Relaxed structures: Ni3Sn4 with In on 5 of 12 Sn sites

The cell and atoms relaxed within their starting symmetry. The learned potential PET-MAD chose the sites of any additives.

The crystal (In5Ni9Sn7), relaxed in r2SCAN:
21
Lattice="6.6338 -0.0973 -0.0498 1.5269 6.8761 -0.0291 2.4128 1.7046 8.1151" pbc="T T T"
Ni 1.536 6.869 -0.017
In 5.27 3.95 0.741
Ni 0.825 2.38 0.77
Sn 2.352 0.302 1.103
Sn 1.658 4.812 1.557
In 5.386 1.093 1.879
Ni 3.199 2.746 1.898
Ni 3.983 5.119 2.698
In 7.787 2.205 3.442
Ni 4.862 7.496 3.459
Sn 6.373 5.405 3.737
Sn 4.192 3.044 4.284
Ni 5.749 0.964 4.593
Sn 2.801 6.338 4.605
Ni 6.539 3.37 5.365
Ni 7.387 5.726 6.113
In 5.217 7.395 6.175
Sn 8.892 3.638 6.463
Sn 8.218 8.205 6.965
Ni 9.741 6.108 7.216
In 5.293 4.546 7.287
